Relaxed structures from a DFT study of an adlayer of CH3C on Si-terminated Mo5Si3(110)

They can include metastable forms and reference structures, such as a clean host or a free molecule. Learned potentials proposed many of the starting structures, and made any amorphous part.

A slab (C22H33Mo30Si24), relaxed in rev-vdW-DF2 with the first 21 atoms held:
109
Lattice="10.0396 0 0 -0.743 10.012 0 0 0 22.5" pbc="T T F"
Si 9.141 0.834 6
Si 7.344 2.503 6
Si 5.547 4.172 6
Si 3.75 5.84 6
Si 1.953 7.509 6
Si 0.156 9.178 6
Mo 6.842 0.161 7.01
Mo 1.4 1.508 7.01
Mo 3.248 3.498 7.01
Mo 7.846 4.845 7.01
Mo -0.346 6.835 7.01
Mo 4.251 8.183 7.01
Si 4.121 0.834 7.129
Si 0.527 4.172 7.129
Si 6.973 7.509 7.129
Mo 8.93 2.409 8.058
Mo 5.758 2.597 8.058
Mo 5.335 5.746 8.058
Mo 2.164 5.935 8.058
Mo 1.741 9.083 8.058
Mo 8.61 9.272 8.058
Mo 4.994 0.009 9.435
Si 7.465 0.834 9.389
Si 0.761 0.855 9.427
Mo 1.426 3.348 9.449
Si 3.862 4.184 9.403
Si 7.234 4.152 9.405
Mo 9.661 5.01 9.443
Mo 7.862 6.709 9.427
Si 0.297 7.492 9.441
Si 3.64 7.487 9.394
Mo 6.065 8.364 9.361
Mo 3.214 1.655 9.455
Mo 8.819 2.377 10.834
Mo 5.761 2.594 10.794
Mo 5.333 5.729 10.773
Mo 1.735 9.021 10.822
Mo 8.649 9.329 10.796
Mo 2.268 5.973 10.866
Si 0.491 4.169 11.658
Si 6.899 7.63 11.682
Si 4.094 0.822 11.832
Mo 7.715 5.031 11.849
Mo 4.262 8.25 11.846
Mo 6.775 0.171 11.858
Mo 1.483 1.534 11.939
Mo 3.362 3.412 11.883
Mo -0.482 6.811 11.952
C -0.084 2.747 12.739
Si 5.574 4.169 12.809
C 1.121 5.528 12.757
Si 0.152 9.149 12.847
Si 9.09 0.757 12.907
Si 7.298 2.516 12.864
Si 3.895 5.91 12.864
Si 1.973 7.524 12.935
C 7.916 6.63 13.138
C 4.498 9.803 13.104
C 2.837 2.074 13.297
C 7.545 0.996 13.835
C 7.118 4.086 13.781
C 4.153 4.436 13.869
C 3.527 7.386 13.859
C 0.405 7.683 13.877
C 0.467 0.449 13.975
C 9.713 3.11 14.181
H 9.391 4.144 14.225
H 1.88 4.172 14.211
C 1.443 5.166 14.192
H 6.223 7.036 14.418
C 7.31 7.212 14.388
H 7.471 8.303 14.416
C 4.936 0.067 14.508
H 5.108 1.12 14.729
H 8.945 2.532 14.688
H 2.155 5.825 14.683
H 3.159 9.819 14.733
C 2.902 1.942 14.766
H 0.575 2.997 14.777
H 0.562 5.166 14.824
H 2.643 0.947 15.104
H 3.858 2.202 15.202
H 2.168 2.623 15.218
H 4.833 9.494 15.17
C 7.467 0.846 15.344
C 7.273 4.365 15.258
H 7.738 6.801 15.309
C 0.105 7.438 15.33
C 4.21 4.363 15.38
C 3.675 7.483 15.369
C 0.565 0.441 15.481
H 8.269 4.755 15.515
H -0.32 6.443 15.518
H 6.551 5.094 15.635
H 4.723 7.554 15.706
H 9.414 8.144 15.732
H 6.74 9.806 15.676
H 6.588 1.312 15.807
H 8.33 1.326 15.826
H 7.142 3.446 15.85
H 4.838 3.545 15.758
H 4.663 5.279 15.774
H 3.137 8.326 15.82
H 0.589 1.436 15.947
H 3.225 4.273 15.861
H 3.259 6.592 15.858
H 0.69 9.894 15.861
H 8.982 9.946 15.9
H 1.012 7.511 15.952

A slab (C22H33Mo30Si24), relaxed in rev-vdW-DF2 with the first 21 atoms held:
109
Lattice="10.0396 0 0 -0.743 10.012 0 0 0 22.5" pbc="T T F"
Si 9.141 0.834 6
Si 7.344 2.503 6
Si 5.547 4.172 6
Si 3.75 5.84 6
Si 1.953 7.509 6
Si 0.156 9.178 6
Mo 6.842 0.161 7.01
Mo 1.4 1.508 7.01
Mo 3.248 3.498 7.01
Mo 7.846 4.845 7.01
Mo -0.346 6.835 7.01
Mo 4.251 8.183 7.01
Si 4.121 0.834 7.129
Si 0.527 4.172 7.129
Si 6.973 7.509 7.129
Mo 8.93 2.409 8.058
Mo 5.758 2.597 8.058
Mo 5.335 5.746 8.058
Mo 2.164 5.935 8.058
Mo 1.741 9.083 8.058
Mo 8.61 9.272 8.058
Si 3.85 4.173 9.323
Si 0.745 0.825 9.445
Si 7.513 0.818 9.4
Mo 3.223 1.641 9.417
Si 7.251 4.129 9.384
Mo 7.835 6.695 9.45
Si 0.271 7.535 9.424
Si 3.604 7.542 9.395
Mo 6.063 8.359 9.405
Mo 5.018 0.028 9.505
Mo 1.386 3.32 9.457
Mo 9.666 5.021 9.454
Mo 5.299 5.756 10.668
Mo 5.794 2.565 10.782
Mo 2.161 6.05 10.776
Mo 8.911 2.31 10.85
Mo 1.734 9.075 10.851
Mo 8.609 9.274 10.863
Mo 3.201 3.38 11.66
Si 0.46 4.208 11.725
Mo 7.774 4.938 11.783
Si 6.91 7.482 11.818
Mo 6.904 0.092 11.904
Mo -0.494 6.925 11.888
Mo 4.324 8.21 11.883
Si 4.145 0.825 11.964
Mo 1.561 1.409 11.965
Si 3.728 5.717 12.643
Si 5.375 4.123 12.663
C 1.95 4.723 12.743
C 9.083 3.582 12.794
Si 9.174 0.831 12.915
Si 1.999 7.474 12.918
Si 0.18 9.162 12.905
Si 7.232 2.584 12.956
C 2.95 2.17 13.249
C 8.025 6.423 13.167
C 5.212 9.361 13.585
C 3.915 9.84 13.551
C 0.646 0.651 13.912
C 7.668 1.091 13.874
C 3.499 6.979 13.867
C 0.442 7.624 13.855
C 6.333 3.731 14.084
C 9.309 3.534 14.291
C 1.821 4.747 14.252
H 5.679 7.548 14.526
H 2.842 0.307 14.556
H 4.543 1.959 14.643
C 3.546 2.418 14.601
H -0.008 2.774 14.58
H 1.497 3.765 14.593
H 9.662 4.504 14.636
H 1.134 5.514 14.614
C 7.722 6.372 14.624
H 6.958 8.733 14.589
C 5.879 8.602 14.672
C 2.99 9.734 14.733
H 3.737 3.482 14.75
H 2.772 4.918 14.754
H 6.676 6.109 14.794
H 8.398 3.341 14.854
H 2.657 8.717 14.914
H 8.311 5.583 15.098
H 7.931 7.296 15.165
C 0.776 0.818 15.415
C 7.446 1.047 15.37
C 3.723 6.869 15.37
C 0.253 7.566 15.361
H 2.968 2.058 15.462
H 6.376 1.014 15.632
C 6.196 3.918 15.566
H 4.55 6.185 15.612
H 4.221 0.071 15.657
H 1.091 1.829 15.718
H 0.01 6.565 15.747
H -0.538 8.242 15.714
H 5.559 8.87 15.688
H 7.86 1.945 15.849
H 5.53 4.751 15.833
H 1.488 0.121 15.875
H 7.925 0.199 15.873
H 9.85 0.645 15.909
H 2.829 6.462 15.868
H 3.948 7.803 15.889
H 1.174 7.878 15.879
H 5.751 3.019 16.022
H 7.143 4.093 16.101

A slab (C22H33Mo30Si24), relaxed in rev-vdW-DF2 with the first 21 atoms held:
109
Lattice="10.0396 0 0 -0.743 10.012 0 0 0 22.5" pbc="T T F"
Si 9.141 0.834 6
Si 7.344 2.503 6
Si 5.547 4.172 6
Si 3.75 5.84 6
Si 1.953 7.509 6
Si 0.156 9.178 6
Mo 6.842 0.161 7.01
Mo 1.4 1.508 7.01
Mo 3.248 3.498 7.01
Mo 7.846 4.845 7.01
Mo -0.346 6.835 7.01
Mo 4.251 8.183 7.01
Si 4.121 0.834 7.129
Si 0.527 4.172 7.129
Si 6.973 7.509 7.129
Mo 8.93 2.409 8.058
Mo 5.758 2.597 8.058
Mo 5.335 5.746 8.058
Mo 2.164 5.935 8.058
Mo 1.741 9.083 8.058
Mo 8.61 9.272 8.058
Si 0.8 0.834 9.364
Si 7.425 0.861 9.417
Mo 1.42 3.362 9.419
Si 3.904 4.169 9.441
Si 7.185 4.178 9.39
Mo 9.663 4.989 9.402
Mo 7.864 6.672 9.408
Si 0.302 7.494 9.357
Si 3.632 7.498 9.424
Mo 6.093 8.34 9.445
Mo 3.251 1.686 9.486
Mo 4.273 10 9.485
Mo 8.61 9.294 10.697
Mo 8.916 2.349 10.785
Mo 5.284 5.77 10.842
Mo 2.183 5.949 10.841
Mo 1.731 8.962 10.787
Mo 5.756 2.732 10.854
Si 7.105 7.402 11.74
Si 4.183 0.803 11.751
Mo 1.463 1.664 11.771
Si 0.376 4.274 11.755
Mo 7.779 4.749 11.845
Mo -0.323 6.905 11.78
Mo 6.907 0.013 11.936
Mo 3.046 3.642 11.993
Mo 4.391 8.12 11.98
Si 9.334 0.883 12.741
Si 0.178 9.284 12.672
C 2.712 0.256 12.792
C 5.63 1.542 12.765
Si 5.501 4.196 12.893
Si 3.741 5.874 12.897
Si 1.895 7.488 12.912
Si 7.443 2.426 13.01
C 8.195 6.364 13.137
C 9.315 5.369 13.159
C 1.81 2.828 13.372
C 5.564 8.863 13.44
C 0.373 7.937 13.832
C 6.983 3.944 13.885
C 3.983 4.364 13.892
C 3.361 7.302 13.943
C 8.348 1.295 14.137
C 5.281 1.588 14.237
C 2.792 0.102 14.299
H 4.492 2.312 14.433
H 6.543 6.607 14.422
C 7.604 6.873 14.396
H 7.707 7.957 14.42
H 4.941 0.607 14.533
C -0.154 4.916 14.452
H 0.924 5.131 14.487
H 9.717 3.842 14.554
H 2.598 9.226 14.601
H 3.29 0.953 14.733
H 1.803 0.079 14.77
C 1.531 2.653 14.831
H 6.122 1.818 14.895
C 5.729 8.852 14.923
H 0.66 2.007 14.996
H 6.681 9.281 15.231
H 2.378 2.164 15.316
H 9.419 5.391 15.32
H 8.071 6.48 15.304
C 0.145 7.918 15.329
H 1.401 3.568 15.407
C 7.077 4.118 15.387
C 3.84 4.313 15.396
H 5.644 7.864 15.372
H 4.952 9.452 15.409
C 3.376 7.3 15.463
C 8.469 1.171 15.629
H 9.232 8.379 15.627
H 2.897 4.748 15.749
H 3.9 3.3 15.82
H 8.088 4.019 15.796
H 6.677 5.072 15.754
H 2.48 6.784 15.838
H 0.181 6.924 15.787
H 0.93 8.497 15.838
H 9.08 0.306 15.94
H 6.477 3.34 15.89
H 4.647 4.877 15.88
H 4.237 6.777 15.895
H 3.363 8.299 15.923
H 8.97 2.066 16.041
H 7.507 1.104 16.163

A slab (C24H36Mo30Si24), relaxed in rev-vdW-DF2 with the first 21 atoms held:
114
Lattice="10.0396 0 0 -0.743 10.012 0 0 0 22.5" pbc="T T F"
Si 9.141 0.834 6
Si 7.344 2.503 6
Si 5.547 4.172 6
Si 3.75 5.84 6
Si 1.953 7.509 6
Si 0.156 9.178 6
Mo 6.842 0.161 7.01
Mo 1.4 1.508 7.01
Mo 3.248 3.498 7.01
Mo 7.846 4.845 7.01
Mo -0.346 6.835 7.01
Mo 4.251 8.183 7.01
Si 4.121 0.834 7.129
Si 0.527 4.172 7.129
Si 6.973 7.509 7.129
Mo 8.93 2.409 8.058
Mo 5.758 2.597 8.058
Mo 5.335 5.746 8.058
Mo 2.164 5.935 8.058
Mo 1.741 9.083 8.058
Mo 8.61 9.272 8.058
Mo 5.017 0.011 9.395
Si 7.462 0.845 9.356
Si 0.77 0.854 9.407
Mo 3.251 1.681 9.448
Si 7.235 4.148 9.44
Si 3.859 4.194 9.441
Mo 7.842 6.662 9.448
Si 0.284 7.489 9.407
Si 3.631 7.498 9.356
Mo 6.077 8.333 9.395
Mo 1.428 3.339 9.455
Mo 9.666 5.005 9.454
Mo 8.909 2.26 10.806
Mo 5.79 2.664 10.841
Mo 5.304 5.681 10.837
Mo 2.188 6.082 10.809
Mo 1.699 9.111 10.78
Mo 8.653 9.244 10.779
Si 4.28 0.776 11.726
Si 0.522 4.17 11.658
Si 6.814 7.569 11.726
Mo 6.944 0.169 11.779
Mo 4.152 8.178 11.776
Mo 1.602 1.431 11.945
Mo 9.495 6.91 11.945
Mo 3.223 3.468 11.991
Mo 7.866 4.879 11.988
C 9.258 3.392 12.73
C 1.821 4.948 12.729
Si 9.212 0.759 12.815
Si 1.884 7.584 12.817
Si 0.156 9.177 12.8
Si 7.334 2.415 12.907
Si 3.765 5.934 12.904
Si 5.547 4.169 12.999
C 5.713 8.652 13.103
C 4.64 9.703 13.103
C 2.742 2.18 13.42
C 8.35 6.163 13.419
C 0.669 0.628 13.835
C 7.73 0.887 13.809
C 3.364 7.456 13.812
C 0.386 7.715 13.835
C 6.869 3.671 14.076
C 4.213 4.665 14.065
H 0.659 2.943 14.241
C 9.643 3.179 14.173
C 1.448 5.165 14.174
H 0.393 5.404 14.248
H 3.795 0.163 14.376
C 4.881 0.265 14.365
H 5.161 1.32 14.422
H 5.932 7.022 14.422
C 6.213 8.078 14.366
H 7.298 8.179 14.378
H 9.116 2.365 14.657
H 1.98 5.978 14.653
H 9.442 4.059 14.775
H 1.65 4.286 14.776
C 3.021 2.21 14.878
C 8.072 6.131 14.877
H 7.054 5.797 15.049
H 4.039 2.543 15.051
C 0.758 0.642 15.341
C 7.692 0.663 15.306
C 0.295 7.702 15.341
C 3.401 7.68 15.31
H 5.831 8.572 15.261
H 4.518 9.782 15.261
H 2.887 1.28 15.422
H 2.374 2.945 15.374
H 8.72 5.396 15.372
H 8.205 7.06 15.423
C 6.942 3.598 15.587
C 4.148 4.743 15.576
H 2.966 8.637 15.618
H 7.384 9.719 15.615
H 1.64 0.123 15.729
H -0.589 8.221 15.726
H 9.943 0.121 15.778
H 6.701 0.722 15.764
H 8.286 1.428 15.825
H 0.755 1.65 15.776
H 0.298 6.695 15.777
H 2.805 6.915 15.827
H 4.392 7.621 15.769
H 1.148 8.224 15.779
H 6.353 2.734 15.93
H 4.74 5.609 15.912
H 7.955 3.456 15.987
H 3.137 4.887 15.981
H 4.562 3.877 16.098
H 6.53 4.466 16.108

A slab (C24H36Mo30Si24), relaxed in rev-vdW-DF2 with the first 21 atoms held:
114
Lattice="10.0396 0 0 -0.743 10.012 0 0 0 22.5" pbc="T T F"
Si 9.141 0.834 6
Si 7.344 2.503 6
Si 5.547 4.172 6
Si 3.75 5.84 6
Si 1.953 7.509 6
Si 0.156 9.178 6
Mo 6.842 0.161 7.01
Mo 1.4 1.508 7.01
Mo 3.248 3.498 7.01
Mo 7.846 4.845 7.01
Mo -0.346 6.835 7.01
Mo 4.251 8.183 7.01
Si 4.121 0.834 7.129
Si 0.527 4.172 7.129
Si 6.973 7.509 7.129
Mo 8.93 2.409 8.058
Mo 5.758 2.597 8.058
Mo 5.335 5.746 8.058
Mo 2.164 5.935 8.058
Mo 1.741 9.083 8.058
Mo 8.61 9.272 8.058
Mo 5.013 0.012 9.396
Si 7.45 0.849 9.362
Si 0.773 0.857 9.404
Si 7.227 4.139 9.427
Si 3.862 4.186 9.445
Mo 9.664 5.005 9.446
Mo 7.838 6.662 9.443
Si 0.283 7.485 9.407
Si 3.634 7.491 9.353
Mo 6.078 8.338 9.398
Mo 3.251 1.681 9.451
Mo 1.431 3.346 9.463
Mo 8.932 2.245 10.783
Mo 5.3 5.692 10.815
Mo 2.204 6.075 10.823
Mo 1.705 9.102 10.776
Mo 8.662 9.236 10.771
Mo 5.793 2.669 10.875
Si 4.288 0.792 11.731
Si 0.454 4.153 11.664
Si 6.815 7.571 11.73
Mo 6.973 0.175 11.804
Mo 4.156 8.213 11.76
Mo 1.634 1.429 11.945
Mo 7.826 4.882 11.924
Mo 9.486 6.886 11.946
Mo 3.208 3.508 12.007
C 9.165 3.371 12.744
C 1.73 4.929 12.725
Si 9.25 0.773 12.794
Si 1.875 7.567 12.819
Si 0.158 9.168 12.787
Si 7.363 2.434 12.941
Si 3.81 5.989 12.891
Si 5.556 4.122 13.05
C 5.722 8.644 13.112
C 4.657 9.699 13.115
C 2.754 2.191 13.426
C 8.306 6.136 13.391
C 0.702 0.628 13.822
C 7.763 0.852 13.781
C 3.346 7.478 13.821
C 0.358 7.7 13.821
C 4.177 4.685 14.028
H 0.648 2.958 14.2
C 9.624 3.172 14.175
C 6.742 3.504 14.226
C 1.424 5.167 14.177
H 0.374 5.41 14.295
H 3.81 0.194 14.367
C 4.896 0.272 14.372
H 5.199 1.322 14.432
H 5.881 7.005 14.435
C 6.191 8.053 14.38
H 7.278 8.12 14.403
H 1.978 5.982 14.625
H 9.135 2.349 14.682
H 9.431 4.046 14.785
H 1.644 4.293 14.784
C 8 6.046 14.845
C 3.054 2.235 14.879
H 4.077 2.57 15.025
H 6.98 5.698 14.982
C 0.805 0.644 15.325
C 7.736 0.614 15.274
H 8.637 5.29 15.317
C 0.212 7.689 15.322
C 3.345 7.721 15.316
H 5.815 8.557 15.273
H 4.509 9.78 15.273
H 2.932 1.314 15.44
H 2.416 2.979 15.375
H 8.127 6.947 15.439
C 4.136 4.79 15.542
H 2.881 8.673 15.598
H 7.449 9.675 15.568
H 1.693 0.123 15.699
H 6.746 0.647 15.736
C 6.892 3.493 15.724
H 9.345 8.201 15.665
H 9.997 0.126 15.777
H 8.317 1.383 15.801
H 0.811 1.654 15.756
H 0.203 6.681 15.759
H 2.751 6.95 15.827
H 4.325 7.688 15.801
H 1.042 8.215 15.798
H 4.743 5.653 15.859
H 3.134 4.947 15.963
H 6.306 2.653 16.138
H 7.924 3.344 16.072
H 4.549 3.926 16.064
H 6.525 4.394 16.226

A slab (C24H36Mo30Si24), relaxed in rev-vdW-DF2 with the first 21 atoms held:
114
Lattice="10.0396 0 0 -0.743 10.012 0 0 0 22.5" pbc="T T F"
Si 9.141 0.834 6
Si 7.344 2.503 6
Si 5.547 4.172 6
Si 3.75 5.84 6
Si 1.953 7.509 6
Si 0.156 9.178 6
Mo 6.842 0.161 7.01
Mo 1.4 1.508 7.01
Mo 3.248 3.498 7.01
Mo 7.846 4.845 7.01
Mo -0.346 6.835 7.01
Mo 4.251 8.183 7.01
Si 4.121 0.834 7.129
Si 0.527 4.172 7.129
Si 6.973 7.509 7.129
Mo 8.93 2.409 8.058
Mo 5.758 2.597 8.058
Mo 5.335 5.746 8.058
Mo 2.164 5.935 8.058
Mo 1.741 9.083 8.058
Mo 8.61 9.272 8.058
Si 7.464 0.823 9.35
Si 3.637 7.513 9.35
Mo 5.001 0.017 9.394
Si 0.758 0.847 9.414
Mo 3.22 1.67 9.422
Si 3.86 4.186 9.413
Si 7.24 4.154 9.436
Mo -0.372 5.006 9.435
Si 0.299 7.49 9.436
Mo 6.076 8.341 9.388
Mo 1.422 3.341 9.492
Mo 7.864 6.682 9.48
Mo 8.862 2.267 10.776
Mo 5.755 2.664 10.832
Mo 5.342 5.699 10.795
Mo 2.3 6.011 10.776
Mo 1.674 9.081 10.833
Mo 8.656 9.268 10.796
Si 4.221 0.74 11.709
Si 0.483 4.213 11.675
Si 6.842 7.63 11.721
Mo 6.876 0.241 11.779
Mo 4.175 8.141 11.779
Mo 1.519 1.463 11.944
Mo 3.303 3.378 11.944
Mo 7.847 4.929 11.996
Mo -0.428 6.829 11.995
C 9.222 3.387 12.717
C 1.21 5.572 12.718
Si 9.11 0.766 12.825
Si 3.815 5.873 12.824
Si 7.308 2.52 12.912
Si 5.541 4.207 12.887
Si 1.935 7.544 12.913
Si 0.12 9.18 12.891
C 5.715 8.677 13.088
C 4.611 9.7 13.091
C 2.648 2.2 13.415
C 8.413 6.172 13.444
C 7.619 0.991 13.818
C 3.485 7.343 13.817
C 0.527 0.668 13.859
C 4.019 4.425 13.857
C 6.848 3.857 14.033
C 0.573 7.907 14.038
C 9.558 3.234 14.182
C 1.389 5.246 14.182
C 4.784 0.215 14.345
H 0.56 2.966 14.311
H 1.728 4.226 14.309
C 6.279 8.155 14.346
H 4.932 1.298 14.372
H 6.132 7.073 14.377
H 7.347 8.388 14.377
H 2.973 9.994 14.372
H 8.98 2.476 14.692
H 9.359 4.16 14.701
H 0.452 5.38 14.704
H 2.107 5.874 14.692
C 2.792 2.061 14.883
C 8.259 6.322 14.909
H 2.599 1.053 15.228
H 3.781 2.325 15.236
H 5.824 8.577 15.244
H 4.493 9.809 15.246
C 7.469 0.862 15.322
H 7.271 6.049 15.264
H 8.462 7.33 15.255
C 3.604 7.5 15.321
C 0.468 0.64 15.376
H 2.087 2.713 15.418
C 4.042 4.48 15.373
C 6.924 3.875 15.544
H 8.958 5.676 15.456
C 0.564 7.828 15.549
H 9.642 0.052 15.692
H 6.465 1.081 15.693
H 4.561 5.388 15.693
H 4.597 7.293 15.729
H 3.31 8.484 15.695
H 7.007 9.899 15.73
H 0.362 1.631 15.838
H 8.12 1.582 15.837
H 4.58 3.661 15.85
H 3.046 4.508 15.836
H 2.936 6.795 15.837
H 1.325 0.168 15.856
H 6.407 2.991 15.938
H 1.407 8.412 15.94
H 7.942 3.833 15.952
H 6.434 4.732 16.016
H 0.684 6.816 15.956
H -0.326 8.251 16.024

A slab (C24H36Mo30Si24), relaxed in rev-vdW-DF2 with the first 21 atoms held:
114
Lattice="10.0396 0 0 -0.743 10.012 0 0 0 22.5" pbc="T T F"
Si 9.141 0.834 6
Si 7.344 2.503 6
Si 5.547 4.172 6
Si 3.75 5.84 6
Si 1.953 7.509 6
Si 0.156 9.178 6
Mo 6.842 0.161 7.01
Mo 1.4 1.508 7.01
Mo 3.248 3.498 7.01
Mo 7.846 4.845 7.01
Mo -0.346 6.835 7.01
Mo 4.251 8.183 7.01
Si 4.121 0.834 7.129
Si 0.527 4.172 7.129
Si 6.973 7.509 7.129
Mo 8.93 2.409 8.058
Mo 5.758 2.597 8.058
Mo 5.335 5.746 8.058
Mo 2.164 5.935 8.058
Mo 1.741 9.083 8.058
Mo 8.61 9.272 8.058
Si 7.467 0.82 9.35
Si 3.634 7.515 9.35
Mo 5.002 0.018 9.394
Si 0.759 0.845 9.415
Mo 3.22 1.67 9.422
Si 3.859 4.186 9.412
Si 7.241 4.156 9.436
Mo -0.371 5.007 9.435
Si 0.3 7.491 9.437
Mo 6.075 8.34 9.388
Mo 1.421 3.34 9.493
Mo 7.865 6.683 9.48
Mo 8.859 2.269 10.777
Mo 5.756 2.664 10.83
Mo 5.344 5.699 10.793
Mo 2.302 6.008 10.775
Mo 1.674 9.082 10.835
Mo 8.655 9.27 10.797
Si 4.218 0.736 11.709
Si 0.485 4.216 11.675
Si 6.844 7.633 11.721
Mo 6.868 0.248 11.779
Mo 4.181 8.133 11.78
Mo 1.509 1.462 11.944
Mo 3.302 3.369 11.945
Mo 7.85 4.939 11.998
Mo -0.419 6.833 11.993
C 9.225 3.391 12.717
C 1.214 5.576 12.719
Si 9.098 0.763 12.827
Si 3.812 5.861 12.821
Si 7.31 2.531 12.91
Si 5.542 4.208 12.879
Si 1.946 7.545 12.915
Si 0.122 9.181 12.899
C 5.716 8.679 13.088
C 4.609 9.699 13.091
C 2.641 2.194 13.416
C 8.421 6.181 13.444
C 7.606 1.003 13.818
C 4.016 4.406 13.849
C 3.498 7.33 13.816
C 0.508 0.662 13.867
C 6.857 3.881 14.023
C 0.597 7.918 14.048
C 9.555 3.24 14.183
C 1.395 5.242 14.181
C 4.774 0.206 14.346
H 0.552 2.957 14.316
H 1.72 4.217 14.304
C 6.288 8.165 14.346
H 4.9 1.291 14.367
H 6.162 7.08 14.372
H 7.35 8.419 14.382
H 2.968 9.963 14.378
H 8.964 2.492 14.695
H 9.367 4.171 14.697
H 0.464 5.389 14.709
H 2.125 5.858 14.689
C 2.767 2.035 14.883
C 8.286 6.353 14.909
H 2.573 1.019 15.204
H 8.491 7.369 15.229
H 5.82 8.573 15.244
H 4.497 9.814 15.247
C 7.439 0.89 15.322
H 3.748 2.296 15.26
H 7.306 6.083 15.288
C 3.634 7.472 15.32
C 0.432 0.631 15.384
H 2.049 2.673 15.419
C 4.038 4.444 15.365
C 6.931 3.916 15.533
H 8.998 5.722 15.456
C 0.605 7.839 15.56
H 9.609 0.031 15.688
H 6.437 1.141 15.678
H 4.545 5.353 15.698
H 4.627 7.233 15.713
H 3.373 8.46 15.708
H 6.944 9.924 15.745
H 0.307 1.62 15.846
H 8.104 1.597 15.838
H 4.589 3.625 15.829
H 3.042 4.453 15.828
H 2.953 6.781 15.836
H 1.29 0.173 15.875
H 6.427 3.03 15.939
H 7.949 3.896 15.943
H 1.444 8.436 15.942
H 6.426 4.771 15.993
H 0.746 6.828 15.964
H -0.287 8.244 16.046

A slab (C24H36Mo30Si24), relaxed in rev-vdW-DF2 with the first 21 atoms held:
114
Lattice="10.0396 0 0 -0.743 10.012 0 0 0 22.5" pbc="T T F"
Si 9.141 0.834 6
Si 7.344 2.503 6
Si 5.547 4.172 6
Si 3.75 5.84 6
Si 1.953 7.509 6
Si 0.156 9.178 6
Mo 6.842 0.161 7.01
Mo 1.4 1.508 7.01
Mo 3.248 3.498 7.01
Mo 7.846 4.845 7.01
Mo -0.346 6.835 7.01
Mo 4.251 8.183 7.01
Si 4.121 0.834 7.129
Si 0.527 4.172 7.129
Si 6.973 7.509 7.129
Mo 8.93 2.409 8.058
Mo 5.758 2.597 8.058
Mo 5.335 5.746 8.058
Mo 2.164 5.935 8.058
Mo 1.741 9.083 8.058
Mo 8.61 9.272 8.058
Mo 4.996 0.004 9.42
Si 0.747 0.846 9.421
Si 7.487 0.824 9.386
Mo 3.206 1.644 9.444
Mo 1.413 3.34 9.433
Si 3.848 4.19 9.389
Si 7.245 4.168 9.421
Si 3.646 7.488 9.373
Mo 6.072 8.356 9.352
Mo -0.372 5.019 9.467
Mo 7.878 6.705 9.504
Si 0.285 7.5 9.462
Mo 5.742 2.58 10.736
Mo 5.38 5.683 10.765
Mo 2.266 5.997 10.832
Mo 1.719 9.027 10.807
Mo 8.659 9.326 10.817
Mo 8.79 2.417 10.852
Si 0.564 4.198 11.65
Si 6.892 7.622 11.694
Mo 6.743 0.165 11.811
Si 4.059 0.806 11.828
Mo 3.347 3.362 11.843
Mo 4.289 8.204 11.785
Mo 1.401 1.534 11.888
Mo 7.819 4.967 12.014
Mo -0.418 6.775 12.097
C -0.07 2.828 12.715
Si 7.245 2.458 12.812
Si 5.549 4.129 12.763
C 1.19 5.563 12.763
Si 3.912 5.816 12.797
Si 9.018 0.721 12.899
Si 2.119 7.523 12.918
Si 0.198 9.197 12.944
C 4.461 9.779 13.052
C 2.862 1.972 13.209
C 7.636 7.132 13.376
C 7.489 1.014 13.848
C 7.027 3.972 13.805
C 4.082 4.304 13.804
C 8.44 6.082 13.789
C 3.714 7.307 13.792
C 0.347 0.478 14.02
C 0.761 7.886 14.018
H 6.373 8.737 14.064
C 9.705 3.134 14.155
H 1.811 4.134 14.212
H 9.372 4.157 14.241
C 1.496 5.171 14.181
C 7.141 8.065 14.439
C 4.207 9.998 14.475
H 8.934 2.517 14.605
H 2.294 5.746 14.642
H 5.028 1.047 14.704
C 2.804 1.688 14.657
H 2.563 0.642 14.814
H 0.553 3.014 14.773
H 0.634 5.304 14.82
H 7.998 8.66 14.786
H 3.228 9.617 14.779
H 1.989 2.271 15.1
H 4.951 9.485 15.081
H 3.688 1.915 15.239
C 6.924 3.926 15.305
C 4.006 4.138 15.305
C 8.664 6.033 15.284
C 4.058 7.242 15.267
H 6.749 7.521 15.306
C 7.399 0.919 15.364
H 5.05 6.793 15.415
C 0.367 0.557 15.535
C 0.951 7.879 15.523
H 6.323 3.07 15.609
H 9.143 6.958 15.581
H 4.556 3.276 15.684
H 2.982 4.048 15.692
H 6.426 4.808 15.721
H 9.249 5.208 15.692
H 6.46 1.272 15.797
H 8.176 1.533 15.837
H 7.887 3.807 15.812
H 4.447 4.999 15.811
H 7.714 6.03 15.821
H 3.347 6.602 15.809
H 4.058 8.182 15.826
H 1.813 8.519 15.776
H 6.802 9.917 15.755
H 0.152 1.554 15.943
H 1.178 6.89 15.944
H 8.891 9.905 15.949
H 1.305 0.244 15.996
H 0.107 8.279 16.093
